Relaxed crystal structures

Ir2BeGa (Fm-3m), relaxed in r2SCAN:
{"group": "Fm-3m", "cell": {"a": 5.836}, "sites": [["Ir", "8c", 0.25, 0.25, 0.25], ["Be", "4a", 0, 0, 0], ["Ga", "4b", 0.5, 0.5, 0.5]]}

Os2BeGa (Fm-3m), no spin, relaxed in r2SCAN:
{"group": "Fm-3m", "cell": {"a": 5.841}, "sites": [["Os", "8c", 0.25, 0.25, 0.25], ["Be", "4a", 0, 0, 0], ["Ga", "4b", 0.5, 0.5, 0.5]]}

OsIr7Be4Ga4 (I4mm), no spin, relaxed in r2SCAN:
{"group": "I4mm", "cell": {"a": 11.654, "c": 11.726}, "sites": [["Be", "2a", 0, 0, -0.0103], ["Be", "2a", 0, 0, 0.5], ["Be", "4b", 0, 0.5, -0.0033], ["Be", "8c", 0.2475, 0.2475, 0.0003], ["Be", "8d", 0.249, 0, 0.2511], ["Be", "8d", 0.2504, 0, 0.7481], ["Ga", "2a", 0, 0, 0.26], ["Ga", "2a", 0, 0, 0.7482], ["Ga", "4b", 0, 0.5, 0.2487], ["Ga", "8c", 0.2477, 0.2477, 0.2465], ["Ga", "8d", 0.2497, 0, -0.0038], ["Ga", "8d", 0.2512, 0, 0.4999], ["Os", "8c", 0.1184, 0.1184, 0.1236], ["Ir", "8c", 0.1264, 0.1264, 0.3767], ["Ir", "8c", 0.1255, 0.1255, 0.624], ["Ir", "8c", 0.126, 0.126, 0.8714], ["Ir", "16e", 0.124, 0.3737, 0.1233], ["Ir", "16e", 0.1251, 0.3747, 0.3731]]}

Os4Ir28Be16Ga16C (I4mm), no spin, relaxed in r2SCAN:
{"group": "I4mm", "cell": {"a": 11.69, "c": 11.769}, "sites": [["C", "2a", 0, 0, 0.1153], ["Be", "2a", 0, 0, -0.0378], ["Be", "2a", 0, 0, 0.5072], ["Be", "4b", 0, 0.5, -0.0011], ["Be", "8c", 0.2477, 0.2477, 0.001], ["Be", "8d", 0.2502, 0, 0.2504], ["Be", "8d", 0.2511, 0, 0.7483], ["Ga", "2a", 0, 0, 0.284], ["Ga", "2a", 0, 0, 0.7472], ["Ga", "4b", 0, 0.5, 0.2487], ["Ga", "8c", 0.2493, 0.2493, 0.2484], ["Ga", "8d", 0.2507, 0, -0.0025], ["Ga", "8d", 0.2517, 0, 0.5013], ["Os", "8c", 0.1224, 0.1224, 0.1247], ["Ir", "8c", 0.1294, 0.1294, 0.3791], ["Ir", "8c", 0.1255, 0.1255, 0.6248], ["Ir", "8c", 0.1267, 0.1267, 0.872], ["Ir", "16e", 0.1246, 0.3735, 0.1245], ["Ir", "16e", 0.1247, 0.3753, 0.3741]]}

Ir2BeGa (Fm-3m), relaxed in MS2:
{"group": "Fm-3m", "cell": {"a": 5.81}, "sites": [["Ir", "8c", 0.25, 0.25, 0.25], ["Be", "4a", 0, 0, 0], ["Ga", "4b", 0.5, 0.5, 0.5]]}
